Zr2Nb3TaGe4 (Pm)

Zr2Nb3TaGe4 was derived from Zr5TaGe4 (P4/m; itself a constructed crystal) by replacing 60% of the Zr by Nb in an ordered pattern.

The geometry is from r2SCAN (VASP, 500 eV cutoff) under symmetry constraints. Single-point runs followed with LDA (GPAW). Values from PBEsol (VASP) and the machine-learned potential SevenNet-l3i5 follow a separate relaxation.

Computing times, on virtual CPUs of a shared Intel Xeon server
Method | k-points | One run
r2SCAN (VASP) | 4×4×8 | not given
r2SCAN (GPAW) | 4×4×8 | 2.8 min on 8 CPUs
PBEsol (VASP) | 4×4×8 | not given
LDA (GPAW) | 4×4×8 | 4.8 min on 2 CPUs
LAK (VASP) | 4×4×8 | not given
MS-PBEl (VASP) | 4×4×8 | not given
SevenNet-l3i5 | n/a | under 1 s on 1 CPU
One run is the wall time to compute the 10-atom cell from scratch, at fixed geometry with those k-points, plus any analysis of its bands, orbitals and charges, which differs between methods.

The density of states is a broadened average over interpolated bands, and can be 20% or more from the value at the Fermi level itself.

data_Zr2Nb3TaGe4
_symmetry_space_group_name_H-M 'Pm'
_symmetry_Int_Tables_number 6
_cell_length_a 6.958
_cell_length_b 3.598
_cell_length_c 6.973
_cell_angle_alpha 90
_cell_angle_beta 90.37
_cell_angle_gamma 90
loop_
_atom_site_label
_atom_site_fract_x
_atom_site_fract_y
_atom_site_fract_z
Ge1 0.1319 0 0.6339
Ge2 0.865 0 0.3708
Ge3 0.3748 0 0.1284
Ge4 0.6296 0 0.8682
Zr1 0.9987 0 0.9993
Zr2 0.1743 0.5 0.3348
Nb1 0.8206 0.5 0.6666
Nb2 0.6673 0.5 0.1699
Nb3 0.336 0.5 0.8261
Ta1 0.5018 0 0.5022

Property | r2SCAN | PBEsol | SevenNet-l3i5 | LDA
Formation energy (eV/atom) | −0.630 | −0.636 | −0.568 | n/a
Volume per atom (Å³) | 17.46 | 17.09 | 17.89 | n/a
Bulk modulus (GPa) | n/a | n/a | 151 | n/a
Density of states within 0.4 eV of E_F (states/eV per atom) | 0.35 | 0.40 | n/a | 0.41

It has no band gap in r2SCAN, and the states at the Fermi level are mainly Nb d and Zr d.

At 0 K, SevenNet-l3i5 finds no imaginary vibration in a supercell of 20 atoms. Its r2SCAN energy of mixing from Zr5TaGe4 and Nb5TaGe4 in the P4/m structure is −7 meV/atom.